Relaxed structures from a DFT study of interstitial B at the coincidence interface of RuAl(110) with Ti-terminated TiN(111)

They can include metastable forms and reference structures, such as a clean host or a free molecule. Learned potentials proposed many of the starting structures, and made any amorphous part.

A slab (Al78BN63Ru78Ti84, net moment 14 μB), relaxed in r2SCAN with the first 68 atoms held:
304
Lattice="-2.9827 8.4365 0 -17.8964 -4.2182 0 0 0 33.09" pbc="T T F"
N -14.542 -3.151 12.512
N -12.57 -0.913 12.497
N -15.535 -0.338 12.491
N -18.515 0.248 12.505
N -10.617 1.309 12.548
N -13.598 1.882 12.526
N -16.556 2.457 12.535
N -11.647 4.104 12.512
N -14.607 4.693 12.485
N -3.623 5.074 12.537
N -17.485 -2.55 12.551
N -9.612 -1.518 12.564
N -4.587 0.071 12.612
N -7.617 0.705 12.587
N -2.596 2.283 12.603
N -5.631 2.909 12.602
N -19.497 3.048 12.554
N -8.658 3.514 12.564
N -6.622 5.694 12.595
N -9.627 6.313 12.62
N -4.571 7.875 12.579
Ti -11.995 2.434 13.645
Ti -12.896 -2.577 13.671
Ti -15.791 -1.997 13.681
Ti -18.78 -1.41 13.663
Ti -7.98 -0.923 13.706
Ti -10.929 -0.317 13.71
Ti -13.887 0.222 13.735
Ti -16.855 0.752 13.744
Ti -19.837 1.321 13.712
Ti -8.972 1.828 13.741
Ti -14.958 3.036 13.662
Ti -3.946 3.429 13.73
Ti -17.883 3.623 13.701
Ti -20.792 4.231 13.72
Ti -12.997 5.222 13.688
Ti -4.922 6.165 13.694
Ti -7.95 6.827 13.738
Ti -2.849 0.608 13.771
Ti -5.904 1.201 13.764
Ti -7.011 4.033 13.758
Ti -10.038 4.619 13.76
Ru -15.47 -3.628 15.797
Ru -12.335 0.42 15.821
Ru -9.36 0.365 15.821
Ru -15.378 0.53 15.838
Ru -18.414 0.641 15.845
Ru -15.34 4.634 15.788
Ru -6.486 0.363 15.936
Ru -0.652 0.641 15.897
Ru -12.19 4.625 15.875
Ru -6.302 4.822 15.922
Ru -3.452 4.836 15.864
Al -13.932 -1.593 16.047
Ru -3.638 0.549 16
Ru -9.165 4.659 15.965
Al -10.859 -1.746 16.077
Al -17.003 -1.483 16.068
Al -13.752 2.548 16.07
Al -10.732 2.527 16.069
Al -7.798 2.546 16.138
Al -16.845 2.63 16.089
Al -2.088 2.718 16.123
Al -19.919 2.755 16.115
Al -7.808 -1.767 16.24
Al -4.996 2.647 16.172
Al -4.99 6.977 16.248
Al -7.888 6.814 16.363
Ti -17.89 -4.203 6.53
Ti -12.9 -2.586 6.501
Ti -15.892 -1.993 6.508
Ti -18.881 -1.392 6.531
Ti -7.923 -0.965 6.541
Ti -10.908 -0.364 6.515
Ti -13.898 0.226 6.502
Ti -16.889 0.818 6.508
Ti -19.877 1.419 6.528
Ti -8.919 1.845 6.539
Ti -11.9 2.445 6.516
Ti -14.89 3.041 6.504
Ti -17.882 3.633 6.511
Ti -9.914 4.658 6.541
Ti -12.896 5.257 6.517
Ti -4.96 6.248 6.55
Ti -2.974 0.623 6.551
Ti -5.945 1.236 6.555
Ti -3.969 3.437 6.551
Ti -6.941 4.049 6.556
Ti -7.932 6.863 6.556
N -16.224 -3.674 7.629
N -11.242 -2.048 7.623
N -14.23 -1.455 7.616
N -17.218 -0.861 7.63
N -9.254 0.165 7.648
N -12.239 0.762 7.623
N -15.228 1.354 7.615
N -18.214 1.952 7.63
N -10.25 2.979 7.647
N -13.235 3.574 7.622
N -16.222 4.166 7.616
N -11.243 5.792 7.648
N -6.275 -0.438 7.674
N -1.311 1.149 7.656
N -4.291 1.76 7.676
N -7.271 2.373 7.672
N -2.307 3.96 7.653
N -5.289 4.572 7.675
N -8.266 5.185 7.672
N -3.3 6.775 7.656
N -6.281 7.387 7.677
Ti -14.565 -3.139 8.823
Ti -17.542 -2.546 8.846
Ti -9.59 -1.515 8.845
Ti -12.573 -0.921 8.824
Ti -15.559 -0.326 8.828
Ti -18.543 0.272 8.846
Ti -10.586 1.294 8.848
Ti -13.571 1.888 8.825
Ti -16.552 2.481 8.828
Ti -19.532 3.083 8.848
Ti -14.569 4.705 8.827
Ti -4.623 0.086 8.899
Ti -7.605 0.695 8.877
Ti -2.628 2.278 8.875
Ti -5.613 2.891 8.89
Ti -8.599 3.507 8.881
Ti -11.586 4.111 8.85
Ti -3.628 5.094 8.871
Ti -6.613 5.707 8.886
Ti -9.594 6.317 8.874
Ti -4.621 7.908 8.875
N -12.906 -2.599 10.072
N -15.878 -2.01 10.081
N -18.864 -1.41 10.103
N -7.937 -0.978 10.125
N -10.921 -0.377 10.089
N -13.901 0.212 10.071
N -2.961 0.61 10.137
N -16.877 0.803 10.078
N -5.95 1.226 10.148
N -19.859 1.403 10.101
N -8.936 1.835 10.119
N -11.922 2.431 10.083
N -14.906 3.019 10.069
N -3.962 3.416 10.127
N -17.876 3.614 10.081
N -6.954 4.036 10.137
N -20.851 4.217 10.106
N -9.935 4.65 10.119
N -12.913 5.249 10.086
N -4.951 6.236 10.129
N -7.938 6.85 10.146
Ti -16.206 -3.687 11.35
Ti -11.242 -2.051 11.326
Ti -14.215 -1.462 11.312
Ti -17.205 -0.879 11.325
Ti -12.261 0.762 11.334
Ti -15.223 1.345 11.343
Ti -10.28 2.971 11.347
Ti -13.266 3.564 11.31
Ti -16.227 4.158 11.315
Ti -6.28 -0.448 11.389
Ti -9.279 0.17 11.362
Ti -1.287 1.131 11.378
Ti -4.27 1.754 11.418
Ti -18.197 1.917 11.35
Ti -7.277 2.36 11.392
Ti -2.309 3.938 11.36
Ti -5.303 4.562 11.386
Ti -8.296 5.195 11.407
Ti -11.267 5.785 11.373
Ti -3.272 6.752 11.365
Ti -6.266 7.378 11.399
Al -16.867 4.732 18.045
Al -16.9 -3.651 18.087
Ru -15.394 -1.578 18.086
Ru -12.377 -1.641 18.08
Ru -18.39 -1.538 18.134
Al -10.865 0.449 18.071
Al -16.879 0.545 18.073
Al -13.86 0.483 18.058
Ru -15.348 2.603 18.096
Ru -12.338 2.562 18.104
Ru -9.367 2.568 18.145
Ru -18.372 2.662 18.113
Al -13.843 4.674 18.06
Al -1.974 4.784 18.1
Ru -9.385 -1.672 18.152
Al -7.917 0.464 18.155
Al -4.97 0.513 18.224
Al -1.993 0.568 18.173
Ru -6.415 2.605 18.186
Ru -3.46 2.655 18.174
Al -10.84 4.657 18.151
Al -7.854 4.699 18.211
Al -4.912 4.752 18.17
Ru -3.455 6.901 18.183
Ru -9.394 6.784 18.278
Ru -6.41 6.863 18.281
Al -16.86 -1.581 20.223
Al -13.878 -1.606 20.204
Al -10.898 -1.626 20.235
Ru -18.359 0.531 20.221
Ru -15.365 0.51 20.197
Ru -12.378 0.484 20.2
Ru -9.407 0.48 20.242
Ru -0.456 0.54 20.247
Al -16.857 2.623 20.215
Al -13.864 2.599 20.215
Al -10.887 2.591 20.243
Ru -18.351 4.742 20.198
Ru -15.366 4.713 20.189
Ru -12.384 4.693 20.226
Al -7.929 -1.628 20.317
Ru -6.433 0.493 20.293
Ru -3.443 0.524 20.296
Al -19.84 2.643 20.265
Al -7.907 2.6 20.29
Al -4.928 2.623 20.298
Al -1.956 2.639 20.273
Ru -9.391 4.7 20.283
Ru -6.402 4.727 20.295
Ru -3.431 4.749 20.262
Al -4.912 6.855 20.337
Al -7.905 6.83 20.364
Al -16.849 -3.702 22.336
Ru -18.334 -1.591 22.348
Ru -15.362 -1.598 22.337
Ru -12.391 -1.611 22.34
Al -16.853 0.514 22.319
Al -13.874 0.502 22.312
Al -10.902 0.494 22.339
Ru -15.364 2.613 22.333
Ru -12.387 2.604 22.349
Al -16.857 4.724 22.31
Al -13.881 4.713 22.321
Ru -9.418 -1.615 22.379
Al -7.919 0.498 22.383
Al -4.932 0.505 22.405
Al -1.942 0.518 22.382
Ru -18.343 2.622 22.353
Ru -9.416 2.607 22.368
Ru -6.414 2.614 22.402
Ru -3.44 2.622 22.394
Al -10.904 4.715 22.358
Al -7.902 4.721 22.397
Al -4.916 4.733 22.399
Al -1.943 4.733 22.363
Ru -9.41 6.825 22.419
Ru -6.411 6.839 22.43
Ru -3.423 6.847 22.399
Al -13.878 -1.604 24.448
Ru -18.332 0.511 24.441
Ru -15.361 0.509 24.421
Ru -12.395 0.501 24.432
Al -16.85 2.616 24.444
Al -13.877 2.612 24.448
Al -7.948 2.613 24.438
Al -1.904 2.619 24.423
Ru -18.339 4.726 24.428
Ru -15.37 4.721 24.423
Ru -12.398 4.719 24.443
Al -16.845 -1.6 24.455
Al -10.908 -1.607 24.461
Al -7.925 -1.603 24.494
Ru -9.421 0.501 24.459
Ru -6.424 0.512 24.508
Ru -3.435 0.517 24.508
Ru -0.433 0.512 24.458
Al -19.826 2.614 24.478
Al -10.907 2.611 24.471
Al -4.925 2.616 24.511
Ru -9.418 4.72 24.472
Ru -6.413 4.717 24.513
Ru -3.428 4.72 24.5
Al -7.912 6.83 24.52
Al -4.917 6.839 24.514
Al -16.834 -3.703 26.538
Ru -18.356 -1.602 26.548
Ru -15.361 -1.599 26.549
Ru -12.389 -1.601 26.547
Al -16.85 0.499 26.526
Al -13.881 0.505 26.522
Al -10.906 0.512 26.539
Ru -15.372 2.611 26.539
Al -16.847 4.735 26.521
Al -13.895 4.715 26.527
Al -10.918 4.714 26.549
Ru -9.431 -1.618 26.567
Al -7.951 0.476 26.57
Al -4.934 0.5 26.609
Al -1.911 0.478 26.569
Ru -18.321 2.63 26.553
Ru -12.399 2.609 26.556
Ru -9.394 2.615 26.563
Ru -6.471 2.614 26.63
Ru -3.376 2.617 26.623
Al -4.911 4.731 26.61
Al -7.936 4.752 26.576
Al -1.9 4.755 26.56
Ru -9.424 6.825 26.592
Ru -6.414 6.834 26.603
Ru -3.407 6.843 26.584
B -4.921 2.616 27.781

A slab (Al78BN63Ru78Ti84, net moment 14 μB), relaxed in r2SCAN with the first 68 atoms held:
304
Lattice="-2.9827 8.4365 0 -17.8964 -4.2182 0 0 0 33.09" pbc="T T F"
N -14.542 -3.151 12.512
N -12.57 -0.913 12.497
N -15.535 -0.338 12.491
N -18.515 0.248 12.505
N -10.617 1.309 12.548
N -13.598 1.882 12.526
N -16.556 2.457 12.535
N -11.647 4.104 12.512
N -14.607 4.693 12.485
N -3.623 5.074 12.537
N -17.485 -2.55 12.551
N -9.612 -1.518 12.564
N -4.587 0.071 12.612
N -7.617 0.705 12.587
N -2.596 2.283 12.603
N -5.631 2.909 12.602
N -19.497 3.048 12.554
N -8.658 3.514 12.564
N -6.622 5.694 12.595
N -9.627 6.313 12.62
N -4.571 7.875 12.579
Ti -11.995 2.434 13.645
Ti -12.896 -2.577 13.671
Ti -15.791 -1.997 13.681
Ti -18.78 -1.41 13.663
Ti -7.98 -0.923 13.706
Ti -10.929 -0.317 13.71
Ti -13.887 0.222 13.735
Ti -16.855 0.752 13.744
Ti -19.837 1.321 13.712
Ti -8.972 1.828 13.741
Ti -14.958 3.036 13.662
Ti -3.946 3.429 13.73
Ti -17.883 3.623 13.701
Ti -20.792 4.231 13.72
Ti -12.997 5.222 13.688
Ti -4.922 6.165 13.694
Ti -7.95 6.827 13.738
Ti -2.849 0.608 13.771
Ti -5.904 1.201 13.764
Ti -7.011 4.033 13.758
Ti -10.038 4.619 13.76
Ru -15.47 -3.628 15.797
Ru -12.335 0.42 15.821
Ru -9.36 0.365 15.821
Ru -15.378 0.53 15.838
Ru -18.414 0.641 15.845
Ru -15.34 4.634 15.788
Ru -6.486 0.363 15.936
Ru -0.652 0.641 15.897
Ru -12.19 4.625 15.875
Ru -6.302 4.822 15.922
Ru -3.452 4.836 15.864
Al -13.932 -1.593 16.047
Ru -3.638 0.549 16
Ru -9.165 4.659 15.965
Al -10.859 -1.746 16.077
Al -17.003 -1.483 16.068
Al -13.752 2.548 16.07
Al -10.732 2.527 16.069
Al -7.798 2.546 16.138
Al -16.845 2.63 16.089
Al -2.088 2.718 16.123
Al -19.919 2.755 16.115
Al -7.808 -1.767 16.24
Al -4.996 2.647 16.172
Al -4.99 6.977 16.248
Al -7.888 6.814 16.363
B -18.558 0.305 5.166
Ti -17.888 -4.207 6.532
Ti -12.918 -2.591 6.501
Ti -15.893 -1.993 6.495
Ti -18.875 -1.342 6.494
Ti -7.923 -0.967 6.543
Ti -10.903 -0.365 6.514
Ti -13.905 0.228 6.503
Ti -16.944 0.808 6.476
Ti -19.832 1.388 6.495
Ti -8.92 1.845 6.539
Ti -11.899 2.445 6.515
Ti -14.895 3.035 6.506
Ti -3.96 3.437 6.538
Ti -17.882 3.622 6.494
Ti -9.913 4.659 6.541
Ti -12.891 5.261 6.517
Ti -2.974 0.626 6.55
Ti -5.946 1.243 6.554
Ti -6.936 4.042 6.556
Ti -4.955 6.242 6.551
Ti -7.938 6.86 6.554
N -16.221 -3.675 7.616
N -11.247 -2.05 7.617
N -14.235 -1.456 7.613
N -17.218 -0.86 7.64
N -9.253 0.165 7.649
N -12.24 0.76 7.621
N -1.314 1.135 7.648
N -15.214 1.358 7.613
N -10.249 2.979 7.648
N -13.236 3.575 7.619
N -16.228 4.164 7.61
N -6.276 -0.436 7.672
N -4.29 1.763 7.67
N -18.214 1.952 7.652
N -7.271 2.373 7.674
N -2.305 3.962 7.665
N -5.286 4.569 7.671
N -8.264 5.183 7.67
N -11.243 5.792 7.65
N -3.313 6.783 7.653
N -6.281 7.385 7.673
Ti -14.569 -3.141 8.822
Ti -17.549 -2.554 8.841
Ti -9.594 -1.516 8.845
Ti -12.573 -0.921 8.821
Ti -15.553 -0.319 8.826
Ti -10.584 1.293 8.848
Ti -13.563 1.891 8.827
Ti -16.54 2.481 8.827
Ti -19.544 3.089 8.844
Ti -14.568 4.705 8.823
Ti -4.624 0.086 8.895
Ti -18.544 0.273 8.886
Ti -7.605 0.694 8.878
Ti -2.626 2.27 8.874
Ti -5.61 2.892 8.888
Ti -8.599 3.508 8.881
Ti -11.585 4.112 8.851
Ti -3.632 5.102 8.872
Ti -6.615 5.707 8.884
Ti -9.594 6.316 8.874
Ti -4.629 7.907 8.876
N -12.908 -2.599 10.07
N -15.881 -2.008 10.076
N -18.864 -1.414 10.104
N -7.937 -0.977 10.124
N -10.922 -0.378 10.088
N -13.901 0.212 10.07
N -2.963 0.611 10.137
N -16.873 0.804 10.08
N -5.949 1.226 10.147
N -19.861 1.406 10.102
N -8.935 1.835 10.118
N -11.92 2.432 10.084
N -14.906 3.02 10.068
N -3.957 3.418 10.122
N -17.878 3.611 10.077
N -6.953 4.036 10.137
N -20.852 4.218 10.104
N -9.935 4.65 10.119
N -12.915 5.249 10.086
N -4.951 6.234 10.129
N -7.938 6.85 10.144
Ti -16.205 -3.685 11.349
Ti -11.242 -2.051 11.326
Ti -14.214 -1.462 11.312
Ti -17.203 -0.881 11.325
Ti -12.261 0.762 11.333
Ti -15.226 1.344 11.34
Ti -18.197 1.919 11.35
Ti -10.28 2.97 11.346
Ti -13.268 3.565 11.309
Ti -16.226 4.159 11.316
Ti -6.28 -0.448 11.389
Ti -9.279 0.169 11.362
Ti -1.285 1.135 11.374
Ti -4.271 1.754 11.416
Ti -7.278 2.36 11.392
Ti -2.312 3.937 11.36
Ti -5.304 4.562 11.385
Ti -8.296 5.194 11.407
Ti -11.267 5.786 11.373
Ti -3.268 6.751 11.361
Ti -6.267 7.378 11.398
Al -16.867 4.732 18.047
Al -16.899 -3.651 18.087
Ru -15.394 -1.578 18.088
Ru -12.378 -1.641 18.081
Ru -18.389 -1.537 18.134
Al -10.866 0.448 18.071
Al -16.878 0.545 18.073
Al -13.86 0.483 18.06
Ru -15.347 2.603 18.097
Ru -12.338 2.561 18.107
Ru -9.369 2.566 18.144
Ru -18.371 2.662 18.113
Al -13.844 4.673 18.062
Al -1.973 4.784 18.1
Ru -9.386 -1.673 18.152
Al -7.918 0.463 18.154
Al -4.97 0.512 18.222
Al -1.992 0.568 18.171
Ru -6.415 2.605 18.186
Ru -3.46 2.654 18.174
Al -10.842 4.656 18.151
Al -7.855 4.698 18.209
Al -4.912 4.752 18.168
Ru -3.454 6.901 18.183
Ru -9.395 6.783 18.277
Ru -6.41 6.862 18.279
Al -16.864 -1.582 20.23
Al -13.877 -1.607 20.206
Al -10.898 -1.629 20.237
Ru -18.356 0.531 20.219
Ru -15.366 0.509 20.199
Ru -12.377 0.484 20.203
Ru -9.409 0.477 20.241
Ru -0.455 0.54 20.244
Al -16.857 2.623 20.217
Al -13.864 2.597 20.218
Ru -18.352 4.742 20.2
Ru -15.366 4.712 20.192
Ru -12.384 4.69 20.228
Al -7.931 -1.63 20.316
Ru -6.434 0.492 20.289
Ru -3.442 0.525 20.292
Al -19.838 2.642 20.264
Al -10.883 2.589 20.251
Al -7.911 2.597 20.288
Al -4.928 2.622 20.299
Al -1.953 2.639 20.272
Ru -9.393 4.697 20.28
Ru -6.404 4.724 20.291
Ru -3.43 4.748 20.259
Al -4.911 6.853 20.334
Al -7.906 6.829 20.36
Al -16.851 -3.701 22.338
Ru -15.363 -1.599 22.337
Ru -12.389 -1.612 22.342
Al -16.856 0.51 22.322
Al -13.874 0.501 22.316
Al -10.899 0.494 22.342
Ru -15.366 2.611 22.335
Ru -12.386 2.602 22.35
Al -16.857 4.723 22.315
Al -13.881 4.711 22.326
Ru -18.345 -1.592 22.363
Ru -9.417 -1.619 22.381
Al -7.925 0.494 22.376
Al -4.932 0.504 22.391
Al -1.936 0.517 22.373
Ru -18.343 2.622 22.355
Ru -9.404 2.605 22.383
Ru -6.42 2.612 22.403
Ru -3.434 2.621 22.395
Al -10.902 4.71 22.36
Al -7.908 4.719 22.388
Al -4.916 4.73 22.385
Al -1.937 4.733 22.355
Ru -9.411 6.823 22.416
Ru -6.411 6.837 22.425
Ru -3.422 6.845 22.396
Al -13.876 -1.606 24.445
Ru -18.34 0.508 24.445
Ru -15.364 0.505 24.426
Ru -12.391 0.5 24.436
Al -16.852 2.615 24.449
Al -13.879 2.61 24.445
Ru -18.343 4.727 24.435
Ru -15.37 4.719 24.43
Ru -12.394 4.714 24.448
Al -16.85 -1.601 24.452
Al -10.906 -1.61 24.466
Al -7.924 -1.61 24.495
Ru -9.413 0.499 24.462
Ru -6.425 0.502 24.48
Ru -3.431 0.509 24.479
Ru -0.442 0.512 24.459
Al -19.827 2.618 24.478
Al -10.902 2.608 24.468
Al -7.917 2.61 24.494
Al -4.925 2.614 24.5
Al -1.935 2.617 24.479
Ru -9.409 4.715 24.472
Ru -6.416 4.721 24.483
Ru -3.426 4.725 24.472
Al -7.912 6.83 24.512
Al -4.916 6.835 24.506
Al -16.842 -3.718 26.537
Ru -15.362 -1.606 26.546
Al -16.846 0.504 26.526
Al -13.881 0.503 26.523
Al -10.911 0.502 26.539
Ru -15.364 2.613 26.544
Al -16.855 4.721 26.525
Al -13.887 4.724 26.53
Al -10.91 4.724 26.548
Al -1.925 4.723 26.547
Ru -18.334 -1.604 26.561
Ru -12.396 -1.608 26.552
Ru -9.42 -1.607 26.572
Al -7.925 0.503 26.557
Al -4.927 0.502 26.563
Al -1.93 0.5 26.555
Ru -18.332 2.613 26.558
Ru -12.397 2.611 26.554
Ru -9.417 2.612 26.575
Ru -6.422 2.612 26.588
Ru -3.424 2.613 26.581
Al -7.917 4.723 26.561
Al -4.917 4.723 26.563
Ru -9.413 6.83 26.589
Ru -6.414 6.831 26.594
Ru -3.418 6.832 26.582

A slab (Al78BN63Ru78Ti84, net moment 15.3 μB), relaxed in r2SCAN with the first 68 atoms held:
304
Lattice="-2.9827 8.4365 0 -17.8964 -4.2182 0 0 0 33.09" pbc="T T F"
N -14.542 -3.151 12.512
N -12.57 -0.913 12.497
N -15.535 -0.338 12.491
N -18.515 0.248 12.505
N -10.617 1.309 12.548
N -13.598 1.882 12.526
N -16.556 2.457 12.535
N -11.647 4.104 12.512
N -14.607 4.693 12.485
N -3.623 5.074 12.537
N -17.485 -2.55 12.551
N -9.612 -1.518 12.564
N -4.587 0.071 12.612
N -7.617 0.705 12.587
N -2.596 2.283 12.603
N -5.631 2.909 12.602
N -19.497 3.048 12.554
N -8.658 3.514 12.564
N -6.622 5.694 12.595
N -9.627 6.313 12.62
N -4.571 7.875 12.579
Ti -11.995 2.434 13.645
Ti -12.896 -2.577 13.671
Ti -15.791 -1.997 13.681
Ti -18.78 -1.41 13.663
Ti -7.98 -0.923 13.706
Ti -10.929 -0.317 13.71
Ti -13.887 0.222 13.735
Ti -16.855 0.752 13.744
Ti -19.837 1.321 13.712
Ti -8.972 1.828 13.741
Ti -14.958 3.036 13.662
Ti -3.946 3.429 13.73
Ti -17.883 3.623 13.701
Ti -20.792 4.231 13.72
Ti -12.997 5.222 13.688
Ti -4.922 6.165 13.694
Ti -7.95 6.827 13.738
Ti -2.849 0.608 13.771
Ti -5.904 1.201 13.764
Ti -7.011 4.033 13.758
Ti -10.038 4.619 13.76
Ru -15.47 -3.628 15.797
Ru -12.335 0.42 15.821
Ru -9.36 0.365 15.821
Ru -15.378 0.53 15.838
Ru -18.414 0.641 15.845
Ru -15.34 4.634 15.788
Ru -6.486 0.363 15.936
Ru -0.652 0.641 15.897
Ru -12.19 4.625 15.875
Ru -6.302 4.822 15.922
Ru -3.452 4.836 15.864
Al -13.932 -1.593 16.047
Ru -3.638 0.549 16
Ru -9.165 4.659 15.965
Al -10.859 -1.746 16.077
Al -17.003 -1.483 16.068
Al -13.752 2.548 16.07
Al -10.732 2.527 16.069
Al -7.798 2.546 16.138
Al -16.845 2.63 16.089
Al -2.088 2.718 16.123
Al -19.919 2.755 16.115
Al -7.808 -1.767 16.24
Al -4.996 2.647 16.172
Al -4.99 6.977 16.248
Al -7.888 6.814 16.363
Ti -17.89 -4.203 6.531
Ti -12.9 -2.585 6.501
Ti -15.892 -1.992 6.508
Ti -18.882 -1.392 6.531
Ti -7.923 -0.964 6.541
Ti -10.908 -0.364 6.515
Ti -13.898 0.226 6.502
Ti -16.889 0.818 6.508
Ti -19.877 1.419 6.528
Ti -8.919 1.845 6.538
Ti -11.9 2.445 6.516
Ti -14.89 3.041 6.504
Ti -17.882 3.633 6.511
Ti -9.914 4.658 6.541
Ti -12.895 5.257 6.517
Ti -4.96 6.248 6.55
Ti -2.974 0.623 6.551
Ti -5.945 1.236 6.555
Ti -3.969 3.437 6.551
Ti -6.941 4.049 6.556
Ti -7.932 6.863 6.556
N -16.224 -3.674 7.629
N -11.242 -2.048 7.623
N -14.23 -1.455 7.616
N -17.218 -0.861 7.63
N -9.254 0.165 7.648
N -12.239 0.762 7.623
N -15.228 1.354 7.615
N -18.214 1.952 7.63
N -10.25 2.979 7.647
N -13.235 3.574 7.622
N -16.222 4.166 7.616
N -11.243 5.792 7.648
N -6.276 -0.438 7.674
N -1.311 1.149 7.657
N -4.291 1.76 7.676
N -7.271 2.373 7.672
N -2.307 3.96 7.654
N -5.289 4.572 7.675
N -8.266 5.185 7.672
N -3.3 6.775 7.656
N -6.281 7.387 7.677
Ti -14.565 -3.139 8.823
Ti -17.542 -2.546 8.846
Ti -9.59 -1.515 8.845
Ti -12.573 -0.921 8.824
Ti -15.559 -0.326 8.828
Ti -18.543 0.272 8.846
Ti -10.586 1.294 8.848
Ti -13.571 1.888 8.825
Ti -16.552 2.481 8.828
Ti -19.532 3.083 8.848
Ti -14.569 4.705 8.827
Ti -4.623 0.087 8.899
Ti -7.605 0.695 8.877
Ti -2.628 2.278 8.875
Ti -5.613 2.891 8.889
Ti -8.599 3.507 8.881
Ti -11.586 4.111 8.85
Ti -3.628 5.094 8.871
Ti -6.613 5.707 8.886
Ti -9.594 6.317 8.874
Ti -4.621 7.908 8.875
N -12.906 -2.599 10.072
N -15.878 -2.01 10.081
N -18.864 -1.41 10.103
N -7.937 -0.978 10.125
N -10.921 -0.377 10.089
N -13.901 0.212 10.071
N -2.961 0.61 10.137
N -16.877 0.803 10.078
N -5.95 1.226 10.148
N -19.859 1.403 10.101
N -8.936 1.835 10.119
N -11.922 2.432 10.083
N -14.906 3.019 10.069
N -3.962 3.417 10.127
N -17.876 3.614 10.081
N -6.954 4.036 10.137
N -20.852 4.217 10.106
N -9.935 4.65 10.119
N -12.913 5.249 10.086
N -4.951 6.236 10.129
N -7.938 6.85 10.146
Ti -16.207 -3.686 11.35
Ti -11.242 -2.051 11.326
Ti -14.215 -1.462 11.312
Ti -17.205 -0.879 11.325
Ti -12.261 0.762 11.333
Ti -15.223 1.345 11.343
Ti -10.279 2.971 11.347
Ti -13.266 3.564 11.31
Ti -16.227 4.158 11.315
Ti -6.28 -0.448 11.389
Ti -9.279 0.169 11.362
Ti -1.287 1.131 11.378
Ti -4.27 1.754 11.418
Ti -18.197 1.917 11.35
Ti -7.277 2.361 11.392
Ti -2.309 3.938 11.36
Ti -5.303 4.562 11.386
Ti -8.296 5.195 11.407
Ti -11.267 5.785 11.373
Ti -3.272 6.752 11.365
Ti -6.266 7.378 11.399
Al -16.866 4.733 18.041
Al -16.903 -3.651 18.084
Ru -15.395 -1.578 18.083
Ru -12.377 -1.636 18.077
Ru -18.392 -1.538 18.133
Al -16.877 0.545 18.064
Al -13.859 0.486 18.055
Al -10.862 0.452 18.069
Ru -15.347 2.605 18.091
Ru -12.335 2.565 18.104
Ru -9.365 2.573 18.149
Ru -18.374 2.663 18.111
Al -13.845 4.676 18.052
Al -1.98 4.784 18.101
Ru -9.383 -1.668 18.151
Al -7.913 0.467 18.157
Al -4.969 0.514 18.226
Al -1.995 0.569 18.172
Ru -6.415 2.607 18.19
Ru -3.462 2.655 18.177
Al -10.834 4.66 18.152
Al -7.854 4.701 18.21
Al -4.913 4.753 18.169
Ru -3.458 6.9 18.188
Ru -9.392 6.788 18.281
Ru -6.41 6.865 18.285
Al -16.865 -1.582 20.221
Al -13.877 -1.602 20.197
Al -10.897 -1.619 20.228
Ru -18.352 0.533 20.203
Ru -15.365 0.51 20.186
Ru -12.375 0.492 20.193
Ru -9.404 0.488 20.241
Ru -0.46 0.539 20.244
Al -16.855 2.627 20.205
Al -13.865 2.603 20.206
Ru -18.353 4.743 20.191
Ru -15.365 4.719 20.179
Ru -12.387 4.699 20.212
Al -7.924 -1.623 20.32
Ru -6.431 0.496 20.296
Ru -3.443 0.531 20.299
Al -19.844 2.641 20.265
Al -10.876 2.599 20.253
Al -7.901 2.604 20.304
Al -4.935 2.624 20.316
Al -1.958 2.643 20.277
Ru -9.383 4.705 20.288
Ru -6.404 4.729 20.295
Ru -3.44 4.749 20.266
Al -4.92 6.856 20.349
Al -7.899 6.836 20.377
Al -16.849 -3.702 22.327
Ru -15.365 -1.597 22.324
Ru -12.387 -1.602 22.329
Al -16.85 0.514 22.303
Al -13.88 0.505 22.299
Al -10.901 0.508 22.332
Ru -18.335 2.629 22.34
Ru -15.366 2.617 22.319
Ru -12.394 2.608 22.335
Al -16.85 4.731 22.298
Al -13.886 4.72 22.307
Al -10.927 4.719 22.329
Al -1.912 4.736 22.323
Ru -18.339 -1.594 22.354
Ru -9.423 -1.604 22.372
Al -7.922 0.503 22.384
Al -4.932 0.51 22.409
Al -1.939 0.521 22.381
Ru -9.397 2.619 22.395
Ru -6.418 2.612 22.443
Ru -3.441 2.632 22.409
Al -7.877 4.727 22.407
Al -4.946 4.734 22.404
Ru -9.405 6.826 22.431
Ru -3.429 6.843 22.409
Ru -6.412 6.849 22.463
Al -16.844 -1.605 24.443
Al -13.876 -1.598 24.421
Ru -18.318 0.509 24.424
Ru -15.365 0.508 24.415
Ru -12.406 0.508 24.416
Al -16.843 2.621 24.428
Al -13.889 2.618 24.424
Ru -18.328 4.734 24.414
Ru -15.369 4.73 24.418
Ru -12.415 4.728 24.429
Ru -9.46 4.731 24.421
Ru -3.375 4.725 24.42
Al -10.911 -1.591 24.457
Al -7.954 -1.583 24.492
Ru -9.425 0.526 24.454
Ru -6.427 0.512 24.511
Ru -3.428 0.514 24.51
Ru -0.43 0.5 24.451
Al -19.797 2.624 24.463
Al -10.931 2.617 24.453
Al -1.905 2.606 24.475
Al -7.916 2.637 24.553
Al -4.932 2.631 24.563
Ru -6.416 4.728 24.554
Al -7.905 6.829 24.572
Al -4.918 6.822 24.562
Al -16.79 -3.688 26.522
Ru -15.34 -1.592 26.532
Ru -12.419 -1.604 26.538
Al -16.841 0.496 26.527
Al -13.886 0.517 26.514
Al -10.963 0.488 26.524
Ru -18.305 2.62 26.545
Ru -15.364 2.622 26.528
Ru -12.424 2.622 26.541
Al -16.849 4.724 26.515
Al -13.893 4.749 26.531
Al -8.265 4.736 26.542
Al -4.57 4.72 26.542
Al -1.854 4.709 26.527
Al -10.98 4.757 26.529
Ru -18.316 -1.628 26.559
Ru -9.437 -1.566 26.57
Ru -6.511 -1.524 26.599
Al -1.895 0.431 26.56
Al -4.927 0.513 26.585
Al -7.959 0.589 26.562
Ru -3.337 2.548 26.592
Ru -9.526 2.589 26.58
Ru -3.313 6.87 26.585
Ru -6.417 2.846 26.744
Ru -6.419 6.61 26.748
B -6.418 4.729 27.439
